Relaxed structures: Ta(110) on BeO(11−20) (wurtzite structure)

The metal film is strained to fit the substrate, and the learned potential PET-MAD placed it. DFT then relaxed the substrate's upper half and the film's two nearest planes, with the rest of the film rigid.

The substrate's slab alone (42 Be and 42 O atoms), relaxed in r2SCAN+rVV10:
84
Lattice="-4.6535 0 0 0 -13.0873 0 0 0 28.1655" pbc="T T F"
O -1.571 -12.52 5.5
O -3.082 -10.339 5.502
O -1.571 -8.158 5.5
O -3.082 -5.976 5.502
O -1.571 -3.795 5.5
O -3.082 -1.614 5.502
Be -1.718 -11.017 5.68
Be -2.934 -8.836 5.682
Be -1.718 -6.655 5.68
Be -2.934 -4.474 5.682
Be -1.718 -2.292 5.68
Be -2.934 -0.111 5.682
O -3.874 -12.554 6.801
Be -3.893 -10.906 6.768
O -0.779 -10.373 6.8
Be -0.759 -8.725 6.768
O -3.874 -8.192 6.801
Be -3.893 -6.544 6.768
O -0.779 -6.011 6.8
Be -0.759 -4.362 6.768
O -3.874 -3.829 6.801
Be -3.893 -2.181 6.768
O -0.779 -1.649 6.8
Be -0.759 0 6.768
O -1.545 -12.56 8.163
Be -1.554 -10.914 8.177
O -3.108 -10.379 8.164
Be -3.098 -8.733 8.178
O -1.545 -8.197 8.163
Be -1.554 -6.552 8.177
O -3.108 -6.016 8.164
Be -3.098 -4.371 8.178
O -1.545 -3.835 8.163
Be -1.554 -2.189 8.177
O -3.108 -1.654 8.164
Be -3.098 -0.008 8.178
O -3.878 -12.559 9.509
Be -3.878 -10.911 9.509
O -0.775 -10.378 9.509
Be -0.775 -8.73 9.509
O -3.878 -8.196 9.509
Be -3.878 -6.549 9.509
O -0.775 -6.015 9.509
Be -0.775 -4.368 9.509
O -3.878 -3.834 9.509
Be -3.878 -2.186 9.509
O -0.775 -1.653 9.509
Be -0.775 -0.005 9.509
Be -1.555 -10.914 10.84
Be -3.099 -8.733 10.841
Be -1.555 -6.551 10.84
Be -3.099 -4.37 10.841
Be -1.555 -2.189 10.84
Be -3.099 -0.008 10.841
O -1.545 -12.56 10.855
O -3.108 -10.379 10.855
O -1.545 -8.198 10.855
O -3.108 -6.016 10.855
O -1.545 -3.835 10.855
O -3.108 -1.654 10.855
O -3.874 -12.555 12.217
Be -3.893 -10.907 12.25
O -0.779 -10.374 12.217
Be -0.76 -8.726 12.25
O -3.874 -8.192 12.217
Be -3.893 -6.544 12.25
O -0.779 -6.011 12.217
Be -0.76 -4.363 12.25
O -3.874 -3.83 12.217
Be -3.893 -2.182 12.25
O -0.779 -1.649 12.217
Be -0.76 -0.001 12.25
Be -1.719 -11.019 13.334
Be -2.933 -8.838 13.334
Be -1.719 -6.657 13.334
Be -2.933 -4.476 13.334
Be -1.719 -2.294 13.334
Be -2.933 -0.113 13.334
O -1.572 -12.521 13.516
O -3.082 -10.339 13.517
O -1.572 -8.159 13.516
O -3.082 -5.977 13.517
O -1.572 -3.796 13.516
O -3.082 -1.615 13.517

The strained film alone (32 Ta atoms), relaxed in r2SCAN+rVV10:
32
Lattice="-4.6535 0 0 0 -13.0873 0 0 0 28.1655" pbc="T T F"
Ta -0.136 -13.076 15.822
Ta -2.462 -11.44 15.822
Ta -0.136 -9.804 15.822
Ta -2.462 -8.168 15.822
Ta -0.136 -6.532 15.822
Ta -2.462 -4.896 15.822
Ta -0.136 -3.26 15.822
Ta -2.462 -1.624 15.822
Ta -2.461 -13.077 18.072
Ta -0.134 -11.441 18.072
Ta -2.461 -9.805 18.072
Ta -0.134 -8.169 18.072
Ta -2.461 -6.533 18.072
Ta -0.134 -4.897 18.072
Ta -2.461 -3.261 18.072
Ta -0.134 -1.625 18.072
Ta -0.132 -13.078 20.391
Ta -2.458 -11.442 20.391
Ta -0.132 -9.806 20.391
Ta -2.458 -8.17 20.391
Ta -0.132 -6.534 20.391
Ta -2.458 -4.898 20.391
Ta -0.132 -3.262 20.391
Ta -2.458 -1.627 20.391
Ta -2.458 -13.078 22.721
Ta -0.132 -11.442 22.721
Ta -2.458 -9.806 22.721
Ta -0.132 -8.17 22.721
Ta -2.458 -6.534 22.721
Ta -0.132 -4.898 22.721
Ta -2.458 -3.262 22.721
Ta -0.132 -1.627 22.721
